Relaxed point defects in Sb4SiTe7 (P-3m1)

Each is one defect in a periodic cell, named by the atoms that it adds and removes. Nearby atoms may have rearranged, and its site needn't be the most stable one. Unless it was free, the lattice is the bulk crystal's, which may come from another functional.

One interstitial Te atom (Sb28Si7Te50, charge -2), relaxed in r2SCAN+rVV10:
85
Lattice="-8.4938 -7.3559 0 2.1235 -11.0338 0 -2.1235 -3.6779 24.0191" pbc="T T T"
Te -0.154 -2.648 1.126
Te -6.251 -5.902 1.193
Te -6.36 -13.578 1.354
Te -2.112 -13.481 1.398
Te -4.306 -9.811 1.421
Te 0.005 -9.849 1.386
Te -2.086 -6.145 1.357
Te -7.118 -8.207 3.316
Sb -4.165 -4.935 3.342
Sb -4.177 -12.322 3.383
Sb -2.104 -8.697 3.396
Sb 0.119 -4.963 3.469
Sb -6.212 -16.305 3.685
Sb 0.518 -12.245 3.706
Te -4.152 -14.812 5.135
Te -2.195 -11.078 5.094
Te 0.053 -7.359 5.064
Te -2.055 -3.67 5.155
Te -6.311 -11.451 5.399
Te -3.805 -7.191 5.362
Te -7.066 -17.981 6.004
Sb -6.43 -8.494 5.974
Te -6.401 -13.491 8.441
Te -2.14 -13.417 8.408
Te -4.281 -17.072 8.453
Te -8.555 -9.754 8.454
Te -4.264 -9.74 8.463
Te -2.116 -6.058 8.461
Te -0.191 -9.643 8.57
Sb -4.313 -12.214 10.136
Sb -4.274 -4.79 10.134
Sb -6.453 -15.828 10.219
Sb -8.538 -12.188 10.161
Sb -0.1 -12.146 10.193
Sb -6.432 -8.499 10.173
Sb -2.231 -8.447 10.26
Te -6.434 -18.35 12.144
Te -4.304 -14.653 12.11
Te -6.397 -10.974 12.117
Te -2.204 -10.961 12.133
Te -2.163 -3.612 12.108
Te -0.073 -7.277 12.156
Te -4.357 -7.24 12.178
Sb -4.312 -17.108 14.139
Sb -6.416 -13.43 14.128
Sb -2.175 -13.432 14.1
Sb -8.53 -9.762 14.096
Sb -4.313 -9.728 14.081
Sb -0.053 -9.744 14.122
Sb -2.197 -6.065 14.133
Te -8.554 -12.21 15.826
Te -4.299 -12.179 15.799
Te -0.067 -12.215 15.8
Te -6.459 -8.518 15.84
Te -2.206 -8.522 15.819
Te -6.465 -15.869 15.852
Te -2.21 -15.841 15.854
Te -6.369 -18.428 18.489
Te -8.496 -14.733 18.539
Te -4.253 -14.704 18.515
Te -2.091 -11.075 18.536
Te -6.362 -11.048 18.517
Te -4.249 -7.372 18.494
Te -2.123 -3.714 18.54
Sb -8.481 -17.201 20.234
Sb -4.299 -17.17 20.157
Sb -4.273 -9.842 20.214
Sb -6.378 -13.526 20.298
Sb -2.119 -13.505 20.327
Sb -8.486 -9.867 20.306
Sb -2.146 -6.13 20.261
Te -6.396 -8.632 22.147
Te -8.508 -19.661 22.216
Te -2.14 -15.974 22.216
Te -6.355 -15.894 22.178
Te -8.513 -12.282 22.226
Te -4.25 -12.273 22.223
Te -2.093 -8.656 22.2
Si -4.151 -7.492 23.717
Si -2.217 -3.853 23.706
Si -6.223 -18.358 23.841
Si -8.527 -14.89 23.847
Si -6.382 -10.946 23.823
Si -2.041 -11.165 23.877
Si -4.39 -14.616 23.956

One interstitial Te atom (Sb28Si7Te50, charge -4), relaxed in r2SCAN+rVV10:
85
Lattice="-8.4938 -7.3559 0 2.1235 -11.0338 0 -2.1235 -3.6779 24.0191" pbc="T T T"
Te -0.279 -2.648 1.177
Te -2.175 -13.432 1.32
Te -4.371 -9.821 1.285
Te -0.166 -9.818 1.349
Te -2.177 -6.155 1.33
Te -6.344 -5.88 1.279
Te -6.463 -13.603 1.385
Te -6.929 -8.46 3.336
Sb -4.241 -4.841 3.291
Sb -4.399 -12.39 3.351
Sb -2.703 -8.925 3.51
Sb 0.018 -5.064 3.506
Sb -6.489 -16.081 3.88
Sb 0.768 -12.083 3.934
Te -2.157 -11.236 5.029
Te -4.221 -14.712 5.054
Te -0.218 -7.441 5.147
Te -2.019 -3.539 5.127
Sb -5.038 -8.802 5.344
Te -6.409 -11.611 5.369
Te -3.861 -6.26 5.812
Te -6.576 -17.975 6.103
Te -4.183 -17.054 8.432
Te -6.327 -13.483 8.437
Te -2.088 -13.461 8.404
Te -8.422 -9.757 8.388
Te -0.088 -9.699 8.433
Te -4.152 -9.739 8.515
Te -1.981 -6.088 8.557
Sb 0.012 -12.189 10.095
Sb -6.352 -8.505 10.147
Sb -6.356 -15.885 10.156
Sb -8.427 -12.19 10.205
Sb -4.223 -12.231 10.176
Sb -4.196 -4.83 10.173
Sb -2.088 -8.548 10.297
Te -6.38 -18.362 12.127
Te -4.265 -14.676 12.107
Te -2.114 -11.005 12.143
Te -6.299 -10.937 12.14
Te -2.079 -3.599 12.103
Te -8.481 -14.624 12.184
Te -4.274 -7.264 12.176
Sb -4.247 -17.139 14.111
Sb -2.127 -13.473 14.116
Sb -6.369 -13.439 14.127
Sb -8.467 -9.757 14.116
Sb -4.221 -9.753 14.091
Sb 0.017 -9.754 14.137
Sb -2.117 -6.073 14.099
Te -6.405 -15.86 15.844
Te -2.175 -15.864 15.847
Te -4.244 -12.198 15.817
Te -0.028 -12.226 15.82
Te -2.131 -8.5 15.822
Te -8.513 -12.195 15.85
Te -6.406 -8.513 15.856
Te -6.421 -18.403 18.47
Te -8.54 -14.726 18.524
Te -4.319 -14.686 18.508
Te -2.138 -11.051 18.508
Te -6.414 -11.038 18.486
Te -4.297 -7.346 18.476
Te -2.177 -3.711 18.514
Sb -8.567 -17.203 20.246
Sb -4.421 -17.147 20.175
Sb -4.371 -9.828 20.163
Sb -6.5 -13.537 20.299
Sb -2.196 -13.503 20.315
Sb -8.599 -9.877 20.318
Sb -2.234 -6.122 20.273
Te -6.471 -8.616 22.126
Te -8.583 -19.663 22.214
Te -6.441 -15.894 22.163
Te -2.207 -15.937 22.188
Te -8.594 -12.249 22.234
Te -4.316 -12.249 22.188
Te -2.202 -8.643 22.176
Si -6.24 -18.39 23.843
Si -0.301 -14.816 23.775
Si -4.299 -7.526 23.8
Si -8.81 -14.918 23.852
Si -4.437 -14.607 23.856
Si -2.266 -11.261 23.866
Si -6.511 -10.903 23.857

One interstitial Te atom (Sb28Si7Te50, charge +3, atomic moments summing to 0.6 μB), relaxed in r2SCAN+rVV10:
85
Lattice="-8.4938 -7.3559 0 2.1235 -11.0338 0 -2.1235 -3.6779 24.0191" pbc="T T T"
Te -2.152 -6.16 1.443
Te -0.06 -2.497 1.45
Te -6.387 -13.503 1.465
Te -2.161 -13.5 1.455
Te -0.022 -9.864 1.481
Te -4.275 -9.829 1.459
Te -6.392 -6.144 1.455
Sb -4.266 -4.975 3.189
Sb -0.052 -12.258 3.446
Sb -2.116 -8.665 3.445
Sb 0.03 -5.049 3.446
Sb -6.452 -16.03 3.464
Sb -4.243 -12.203 3.451
Sb -6.487 -8.668 3.471
Te -4.337 -14.711 5.135
Te -4.333 -7.424 5.063
Te -6.436 -18.4 5.215
Te -6.423 -11.065 5.19
Te -2.163 -11.044 5.208
Te -0.057 -7.402 5.202
Te -2.108 -3.692 5.163
Te -4.276 -4.866 6.806
Te -8.441 -9.775 8.449
Te -4.205 -9.784 8.445
Te -4.268 -17.137 8.53
Te -6.312 -13.438 8.454
Te 0.05 -9.77 8.467
Te -2.048 -6.121 8.53
Te -2.046 -13.379 8.607
Sb -6.409 -15.802 10.222
Sb -8.419 -12.171 10.176
Sb -4.258 -12.176 10.203
Sb 0.101 -12.149 10.212
Sb -6.324 -8.599 10.188
Sb -2.113 -8.62 10.188
Sb -4.226 -4.837 10.456
Te -6.348 -10.974 12.148
Te -6.312 -18.331 12.184
Te -8.482 -14.671 12.164
Te -4.243 -14.659 12.182
Te -2.101 -11.009 12.177
Te -4.217 -7.345 12.167
Te -2.086 -3.64 12.16
Sb -4.227 -17.148 14.137
Sb 0.031 -9.775 14.092
Sb -6.398 -13.471 14.186
Sb -2.095 -13.473 14.167
Sb -4.205 -9.807 14.169
Sb -8.454 -9.741 14.167
Sb -2.113 -6.1 14.157
Te -6.366 -15.907 15.843
Te 0.019 -12.206 15.847
Te -2.115 -8.552 15.845
Te -2.116 -15.904 15.874
Te -8.513 -12.216 15.873
Te -4.25 -12.244 15.86
Te -6.371 -8.54 15.86
Te -6.351 -18.414 18.64
Te -8.467 -14.746 18.635
Te -4.234 -14.737 18.617
Te -6.343 -11.052 18.614
Te -2.096 -11.07 18.617
Te -4.23 -7.386 18.617
Te -2.106 -3.684 18.617
Sb -8.519 -17.194 20.339
Sb -4.262 -17.18 20.303
Sb -6.373 -13.503 20.333
Sb -2.152 -13.494 20.331
Sb -8.483 -9.836 20.32
Sb -4.251 -9.816 20.312
Sb -2.114 -6.11 20.304
Te -8.509 -12.296 22.342
Te -6.363 -8.621 22.343
Te -8.496 -19.653 22.361
Te -2.125 -15.971 22.35
Te -6.372 -15.95 22.361
Te -4.239 -12.282 22.363
Te -2.135 -8.606 22.353
Si -2.05 -11.03 23.83
Si -6.375 -18.438 23.894
Si -8.512 -14.764 23.914
Si -4.321 -14.702 23.878
Si -6.406 -11.033 23.885
Si -4.262 -7.384 23.904
Si -2.2 -3.829 23.871

One interstitial Te atom (Sb28Si7Te50, charge +1, atomic moments summing to 0.6 μB), relaxed in r2SCAN+rVV10:
85
Lattice="-8.4938 -7.3559 0 2.1235 -11.0338 0 -2.1235 -3.6779 24.0191" pbc="T T T"
Te -6.388 -13.51 1.431
Te -2.158 -13.516 1.449
Te -0.034 -9.859 1.421
Te -4.291 -9.847 1.423
Te -2.165 -6.169 1.437
Te -0.089 -2.536 1.403
Te -6.414 -6.158 1.455
Sb -4.291 -4.999 3.201
Sb -4.252 -12.252 3.427
Sb -0.016 -12.272 3.444
Sb -6.444 -8.719 3.433
Sb -2.152 -8.692 3.433
Sb -0.004 -5.019 3.449
Sb -6.449 -16.021 3.464
Te -4.368 -7.484 5.027
Te -4.362 -14.722 5.133
Te -2.099 -3.667 5.138
Te -6.425 -18.417 5.186
Te -6.433 -11.085 5.176
Te -2.171 -11.077 5.185
Te -0.097 -7.404 5.19
Te -4.261 -4.866 6.814
Te -4.27 -17.154 8.538
Te -6.27 -13.431 8.469
Te -8.454 -9.778 8.463
Te -4.206 -9.742 8.472
Te 0.054 -9.745 8.486
Te -2.005 -6.111 8.527
Te -2.026 -13.316 8.636
Sb -6.37 -15.818 10.219
Sb -8.406 -12.184 10.189
Sb -4.219 -12.127 10.227
Sb 0.087 -12.113 10.237
Sb -6.359 -8.568 10.207
Sb -2.102 -8.571 10.213
Sb -4.196 -4.797 10.431
Te -6.291 -18.298 12.242
Te -8.478 -14.669 12.19
Te -4.214 -14.639 12.182
Te -6.345 -10.965 12.216
Te -2.088 -10.994 12.207
Te -4.215 -7.312 12.167
Te -2.075 -3.625 12.156
Sb 0.046 -9.756 14.14
Sb -4.215 -17.121 14.16
Sb -2.072 -13.461 14.186
Sb -6.378 -13.437 14.173
Sb -4.207 -9.786 14.16
Sb -8.449 -9.731 14.181
Sb -2.095 -6.092 14.164
Te -6.357 -15.884 15.864
Te -2.076 -15.881 15.91
Te -8.497 -12.212 15.883
Te -4.231 -12.226 15.858
Te 0.022 -12.202 15.887
Te -6.376 -8.523 15.876
Te -2.119 -8.524 15.867
Te -6.368 -18.424 18.625
Te -8.473 -14.754 18.622
Te -4.235 -14.743 18.599
Te -6.341 -11.071 18.608
Te -2.111 -11.064 18.622
Te -4.249 -7.41 18.607
Te -2.115 -3.7 18.611
Sb -8.507 -17.191 20.347
Sb -4.289 -17.206 20.298
Sb -6.386 -13.507 20.324
Sb -2.152 -13.501 20.304
Sb -8.482 -9.846 20.344
Sb -4.267 -9.826 20.329
Sb -2.133 -6.137 20.297
Te -8.506 -19.658 22.343
Te -6.375 -15.973 22.342
Te -2.136 -15.979 22.331
Te -8.52 -12.302 22.324
Te -6.396 -8.634 22.317
Te -2.141 -8.629 22.33
Te -4.256 -12.293 22.356
Si -2.081 -11.078 23.845
Si -6.398 -18.422 23.892
Si -8.535 -14.796 23.901
Si -4.27 -14.721 23.878
Si -6.407 -11.053 23.882
Si -4.24 -7.387 23.902
Si -2.213 -3.802 23.853

One interstitial Te atom (Sb28Si7Te50, charge -3, atomic moments summing to 0.6 μB), relaxed in r2SCAN+rVV10:
85
Lattice="-8.4938 -7.3559 0 2.1235 -11.0338 0 -2.1235 -3.6779 24.0191" pbc="T T T"
Te -4.344 -9.839 1.25
Te -0.239 -2.625 1.181
Te -2.203 -13.448 1.325
Te -0.103 -9.847 1.314
Te -6.478 -13.578 1.396
Te -2.248 -6.175 1.352
Te -6.424 -6.036 1.391
Sb -4.381 -12.313 3.296
Sb -2.438 -8.847 3.332
Sb -4.309 -4.781 3.313
Te -6.773 -8.651 3.424
Sb -0.098 -4.995 3.38
Sb -6.553 -15.924 3.757
Sb 0.691 -12.011 3.91
Te -2.071 -11.17 4.972
Te -4.325 -14.598 5.062
Te -0.301 -7.343 5.108
Te -2.045 -3.484 5.091
Te -6.524 -11.436 5.228
Sb -4.681 -8.749 5.287
Te -3.945 -6.143 5.863
Te -6.551 -17.866 5.983
Te -6.327 -13.455 8.437
Te -2.09 -13.469 8.423
Te -8.438 -9.756 8.404
Te -0.062 -9.723 8.419
Te -4.203 -17.065 8.473
Te -4.172 -9.764 8.538
Te -1.982 -6.104 8.586
Sb -6.376 -15.886 10.149
Sb 0.011 -12.19 10.108
Sb -8.431 -12.18 10.206
Sb -4.226 -12.236 10.188
Sb -6.368 -8.507 10.172
Sb -4.203 -4.839 10.199
Sb -2.074 -8.573 10.287
Te -6.381 -18.348 12.127
Te -4.268 -14.693 12.128
Te -2.091 -3.598 12.121
Te -8.485 -14.63 12.183
Te -2.117 -11.022 12.165
Te -6.312 -10.95 12.153
Te -4.261 -7.291 12.168
Sb -4.24 -17.148 14.117
Sb -2.135 -13.479 14.133
Sb -6.36 -13.444 14.117
Sb -8.476 -9.763 14.13
Sb -4.226 -9.768 14.101
Sb 0.008 -9.756 14.134
Sb -2.112 -6.083 14.094
Te -6.398 -15.873 15.838
Te -8.515 -12.201 15.837
Te -4.258 -12.209 15.825
Te -0.035 -12.219 15.823
Te -2.138 -8.508 15.825
Te -2.169 -15.892 15.855
Te -6.408 -8.532 15.86
Te -6.42 -18.431 18.504
Te -8.533 -14.756 18.537
Te -6.415 -11.088 18.521
Te -2.159 -11.074 18.536
Te -4.303 -7.387 18.503
Te -2.167 -3.738 18.542
Te -4.307 -14.735 18.553
Sb -8.565 -17.206 20.228
Sb -4.396 -17.182 20.242
Sb -4.378 -9.843 20.199
Sb -6.484 -13.56 20.303
Sb -2.204 -13.521 20.327
Sb -8.603 -9.877 20.31
Sb -2.252 -6.157 20.279
Te -8.582 -19.681 22.236
Te -6.437 -15.966 22.198
Te -2.195 -15.968 22.199
Te -8.596 -12.285 22.235
Te -4.322 -12.281 22.203
Te -2.212 -8.667 22.198
Te -6.483 -8.644 22.191
Si -8.79 -14.856 23.82
Si -0.211 -14.77 23.761
Si -4.449 -14.65 23.811
Si -4.291 -7.493 23.772
Si -6.306 -18.456 23.893
Si -2.255 -11.234 23.868
Si -6.542 -10.981 23.873

Sb in place of one Si atom (Sb29Si6Te49, charge +1), relaxed in r2SCAN+rVV10:
84
Lattice="-8.4938 -7.3559 0 2.1235 -11.0338 0 -2.1235 -3.6779 24.0191" pbc="T T T"
Si -4.215 -14.66 0.001
Si -6.344 -11.087 0.001
Si -2.182 -11.026 -0.001
Te -6.386 -13.479 1.589
Te -2.138 -13.477 1.588
Te -4.26 -9.793 1.59
Te -0.11 -9.744 1.637
Te -6.288 -6.073 1.641
Te -2.134 -6.118 1.592
Te -0.003 -2.55 1.644
Sb -6.376 -15.952 3.625
Sb -4.255 -12.264 3.593
Sb -0.001 -12.258 3.621
Sb -6.375 -8.589 3.626
Sb -2.18 -8.583 3.68
Sb 0.003 -4.954 3.681
Sb -4.221 -4.864 3.687
Te -6.408 -18.375 5.319
Te -4.282 -14.684 5.324
Te -6.392 -11.021 5.33
Te -2.161 -11.026 5.323
Te -0.034 -7.382 5.358
Te -4.308 -7.327 5.365
Te -2.124 -3.635 5.368
Te -4.232 -17.168 8.316
Te -6.35 -13.495 8.315
Te -2.105 -13.494 8.316
Te -8.464 -9.811 8.319
Te -4.227 -9.813 8.316
Te 0.016 -9.823 8.319
Te -2.105 -6.134 8.313
Sb -6.375 -15.929 10.03
Sb -8.493 -12.252 10.026
Sb 0.001 -12.257 10.033
Sb -4.246 -12.249 10.03
Sb -6.366 -8.57 10.035
Sb -2.124 -8.572 10.03
Sb -4.248 -4.894 10.03
Te -6.372 -18.39 12.004
Te -4.249 -14.713 12
Te -6.37 -11.035 12.005
Te -2.122 -11.034 12.007
Te -4.243 -7.356 12.009
Te 0 -7.357 12.007
Te -2.122 -3.681 12.006
Sb -4.246 -17.172 13.976
Sb -6.369 -13.497 13.979
Sb -2.127 -13.499 13.974
Sb -8.494 -9.812 13.976
Sb -4.246 -9.818 13.979
Sb 0.002 -9.816 13.983
Sb -2.119 -6.14 13.978
Te -6.389 -15.933 15.697
Te -4.267 -12.255 15.694
Te -0.029 -12.257 15.691
Te -8.512 -12.247 15.691
Te -6.387 -8.574 15.694
Te -2.144 -8.574 15.696
Te -4.264 -4.901 15.692
Te -6.369 -18.433 18.619
Te -8.462 -14.683 18.631
Te -4.181 -14.744 18.622
Te -6.334 -11.042 18.664
Te -2.1 -11.049 18.661
Te -4.207 -7.383 18.665
Te -2.084 -3.694 18.677
Sb -4.272 -17.2 20.304
Sb -8.491 -17.112 20.312
Sb -6.314 -13.486 20.312
Sb -2.115 -13.475 20.381
Sb -8.49 -9.808 20.383
Sb -4.24 -9.801 20.397
Sb -2.121 -6.114 20.386
Te -8.491 -19.52 22.362
Te -6.36 -15.953 22.416
Te -2.206 -15.993 22.369
Te -8.389 -12.316 22.368
Te -4.237 -12.269 22.419
Te -6.354 -8.588 22.423
Te -2.108 -8.589 22.424
Sb -10.616 -11.031 24.015
Si -6.322 -11.02 24.016
Si -2.154 -10.991 24.016
Si -4.261 -7.403 24.01

Sb in place of one Te atom (Sb29Si7Te48, charge -1), loosely relaxed in r2SCAN+rVV10:
84
Lattice="-8.4938 -7.3559 0 2.1235 -11.0338 0 -2.1235 -3.6779 24.0191" pbc="T T T"
Si -4.248 -14.71 -0.002
Si -2.123 -3.676 -0.002
Te -6.382 -13.479 1.579
Te -2.135 -13.478 1.577
Te -4.259 -9.799 1.577
Te -0.014 -9.802 1.577
Te -6.382 -6.126 1.576
Te -2.134 -6.122 1.58
Te -0.007 -2.448 1.577
Sb -6.377 -15.946 3.609
Sb -4.25 -12.266 3.612
Sb -0.004 -12.265 3.609
Sb -6.372 -8.59 3.611
Sb -2.126 -8.587 3.615
Sb -4.251 -4.91 3.607
Sb -0.002 -4.911 3.611
Te -6.407 -18.376 5.324
Te -4.285 -14.696 5.325
Te -6.4 -11.019 5.332
Te -2.154 -11.021 5.326
Te -4.284 -7.335 5.331
Te -0.034 -7.346 5.328
Te -2.156 -3.666 5.326
Te -6.364 -13.509 8.309
Te -2.101 -13.504 8.317
Te -8.471 -9.835 8.316
Te -4.226 -9.824 8.327
Te 0.008 -9.83 8.318
Te -2.11 -6.16 8.313
Te -6.361 -6.148 8.325
Sb -6.377 -15.94 10.016
Sb -8.485 -12.286 10.016
Sb 0.001 -12.247 10.027
Sb -4.278 -4.916 10.033
Sb -4.215 -12.246 10.065
Sb -6.383 -8.625 10.083
Sb -2.157 -8.562 10.081
Te -6.377 -18.393 12.011
Te -4.26 -14.727 12.005
Te -2.135 -11.064 11.974
Te -6.374 -11.045 11.974
Te -4.254 -7.368 11.984
Te 0.002 -7.373 12.017
Te -2.128 -3.698 12.011
Sb -8.493 -9.837 13.945
Sb -2.124 -13.506 13.953
Sb -4.253 -9.837 13.95
Sb -2.133 -6.159 13.955
Sb -4.327 -17.137 14.113
Sb -6.38 -13.603 14.116
Sb 0.072 -9.785 14.114
Te -8.539 -12.267 15.701
Te -4.26 -12.261 15.707
Te -0.013 -12.283 15.703
Te -6.391 -8.603 15.699
Te -2.164 -8.586 15.699
Te -4.266 -4.899 15.707
Sb -6.391 -15.951 15.835
Te -6.337 -18.42 18.685
Te -8.469 -14.732 18.673
Te -4.211 -14.728 18.677
Te -6.342 -11.055 18.688
Te -2.091 -11.052 18.685
Te -4.213 -7.372 18.689
Te -2.091 -3.697 18.698
Sb -8.49 -17.157 20.399
Sb -4.244 -17.157 20.402
Sb -6.368 -13.48 20.397
Sb -2.122 -13.477 20.408
Sb -8.49 -9.803 20.412
Sb -4.244 -9.8 20.408
Sb -2.12 -6.123 20.407
Te -8.486 -19.625 22.43
Te -6.361 -15.948 22.432
Te -2.115 -15.947 22.429
Te -8.483 -12.272 22.43
Te -4.239 -12.271 22.428
Te -6.359 -8.59 22.433
Te -2.112 -8.597 22.431
Si -8.492 -14.707 24.012
Si -4.247 -14.716 24.012
Si 0.001 -14.709 24.016
Si -6.371 -11.034 24.013
Si -2.124 -11.032 24.014

Si in place of one Sb atom (Sb27Si8Te49, charge -1), relaxed in r2SCAN+rVV10:
84
Lattice="-8.4938 -7.3559 0 2.1235 -11.0338 0 -2.1235 -3.6779 24.0191" pbc="T T T"
Si -4.257 -14.694 0.025
Si -8.487 -7.351 0.005
Si -0.016 -7.366 0.007
Si -2.125 -3.667 0.009
Si -6.378 -11.118 0.068
Si -2.067 -10.971 0.068
Si -4.342 -7.317 0.068
Te -6.387 -13.514 1.6
Te -2.149 -13.474 1.59
Te -4.27 -9.793 1.596
Te 0.016 -9.787 1.602
Te -6.435 -6.098 1.602
Te -2.145 -6.122 1.595
Te -0.012 -2.442 1.593
Sb -4.297 -12.281 3.604
Sb 0 -12.238 3.611
Sb -2.1 -8.6 3.596
Sb -6.386 -8.543 3.609
Sb -4.293 -4.902 3.608
Sb -0.013 -4.935 3.606
Si -6.391 -15.935 3.657
Te -6.42 -18.199 5.212
Te -4.448 -14.774 5.213
Te 0.103 -7.42 5.217
Te -6.426 -11.007 5.321
Te -2.167 -11.031 5.316
Te -4.273 -7.33 5.317
Te -2.179 -3.667 5.323
Te -6.349 -13.493 8.303
Te -2.12 -13.502 8.291
Te -8.474 -9.797 8.29
Te -4.227 -9.81 8.304
Te 0.015 -9.815 8.304
Te -6.351 -6.138 8.302
Te -2.089 -6.148 8.289
Sb -6.373 -15.93 10.025
Sb -0.006 -12.255 10.018
Sb -8.493 -12.246 10.015
Sb -4.247 -12.248 10.024
Sb -6.373 -8.569 10.026
Sb -2.123 -8.57 10.027
Sb -4.244 -4.898 10.019
Te -6.379 -18.393 12.009
Te -4.246 -14.711 12.006
Te -6.37 -11.034 12.01
Te -2.125 -11.036 12.016
Te -4.246 -7.359 12.017
Te -0.001 -7.354 12.011
Te -2.123 -3.68 12.012
Sb -4.247 -17.173 13.994
Sb -6.369 -13.497 13.998
Sb -2.124 -13.498 14.001
Sb -8.493 -9.816 13.996
Sb -4.248 -9.82 14
Sb -0.001 -9.816 14.005
Sb -2.121 -6.138 13.999
Te -6.389 -15.932 15.722
Te -8.511 -12.253 15.72
Te -4.271 -12.257 15.721
Te -0.021 -12.256 15.72
Te -6.393 -8.573 15.718
Te -2.148 -8.573 15.723
Te -4.269 -4.902 15.722
Te -6.339 -18.405 18.705
Te -8.469 -14.725 18.701
Te -4.21 -14.736 18.692
Te -6.338 -11.043 18.704
Te -2.091 -11.048 18.692
Te -4.225 -7.378 18.702
Te -2.093 -3.695 18.702
Sb -4.254 -17.158 20.437
Sb -8.474 -17.147 20.43
Sb -6.366 -13.48 20.432
Sb -2.136 -13.461 20.429
Sb -8.495 -9.821 20.441
Sb -4.245 -9.799 20.432
Sb -2.128 -6.119 20.427
Te -8.498 -19.623 22.437
Te -6.379 -15.946 22.439
Te -2.11 -15.942 22.44
Te -8.489 -12.265 22.433
Te -4.243 -12.27 22.442
Te -6.363 -8.587 22.441
Te -2.119 -8.591 22.446

Te in place of one Sb atom (Sb27Si7Te50, charge -1), relaxed in r2SCAN+rVV10:
84
Lattice="-8.4938 -7.3559 0 2.1235 -11.0338 0 -2.1235 -3.6779 24.0191" pbc="T T T"
Si -4.258 -7.291 0.003
Si -0.04 -0.052 0.012
Te -6.251 -6.172 1.474
Te -6.333 -13.51 1.564
Te -2.113 -13.495 1.572
Te -4.225 -9.803 1.582
Te 0.042 -9.804 1.557
Te -2.097 -6.138 1.568
Te -0.002 -2.48 1.573
Te -6.391 -15.896 3.543
Sb -4.25 -12.242 3.535
Sb -4.281 -4.908 3.527
Sb -0.003 -12.237 3.578
Sb -6.409 -8.591 3.592
Sb -2.096 -8.529 3.788
Sb -0.056 -4.974 3.778
Te -6.403 -18.314 5.296
Te -4.318 -14.727 5.259
Te -6.388 -11.016 5.325
Te -2.157 -11.032 5.336
Te -4.345 -7.355 5.3
Te -2.166 -3.603 5.304
Te -0.376 -7.163 5.714
Te -4.219 -17.153 8.333
Te -6.369 -13.489 8.286
Te -2.125 -13.511 8.325
Te -8.486 -9.784 8.304
Te -4.241 -9.805 8.32
Te 0.006 -9.809 8.306
Te -2.178 -6.101 8.27
Sb -6.389 -15.917 10.018
Sb -8.528 -12.234 10.007
Sb -4.266 -12.246 10.023
Sb -0.025 -12.231 10.032
Sb -2.151 -8.536 10.028
Sb -6.394 -8.561 10.05
Sb -4.264 -4.903 10.081
Te -6.39 -18.379 12.007
Te -4.279 -14.696 12.039
Te -6.397 -11.036 11.997
Te -2.154 -11.014 11.999
Te -4.28 -7.348 12.049
Te -0.017 -7.338 12.003
Te -2.152 -3.657 12.037
Sb -4.252 -17.154 13.988
Sb -6.375 -13.499 13.996
Sb -2.142 -13.487 13.974
Sb -8.515 -9.81 13.993
Sb -4.286 -9.821 14.02
Sb -0.018 -9.798 14.003
Sb -2.135 -6.121 13.997
Te -6.438 -15.911 15.735
Te -2.155 -15.923 15.709
Te -8.534 -12.239 15.717
Te -4.299 -12.241 15.736
Te -0.03 -12.245 15.7
Te -6.414 -8.562 15.716
Te -2.172 -8.573 15.713
Te -6.285 -18.421 18.677
Te -4.163 -14.756 18.66
Te -8.412 -14.744 18.679
Te -6.286 -11.075 18.678
Te -2.017 -11.094 18.668
Te -4.163 -7.407 18.684
Te -2.053 -3.712 18.683
Sb -8.485 -17.2 20.38
Sb -4.211 -17.16 20.384
Sb -6.343 -13.485 20.403
Sb -2.107 -13.495 20.412
Sb -8.443 -9.815 20.378
Sb -4.221 -9.804 20.442
Sb -2.075 -6.137 20.389
Te -8.439 -19.642 22.411
Te -6.297 -15.96 22.424
Te -2.076 -15.972 22.431
Te -8.436 -12.303 22.409
Te -4.177 -12.3 22.405
Te -6.303 -8.623 22.382
Te -2.073 -8.617 22.419
Si -6.391 -18.408 24.012
Si -8.407 -14.659 23.998
Si -4.244 -14.729 23.966
Si -2.108 -11.061 23.977
Si -4.188 -7.402 24.004
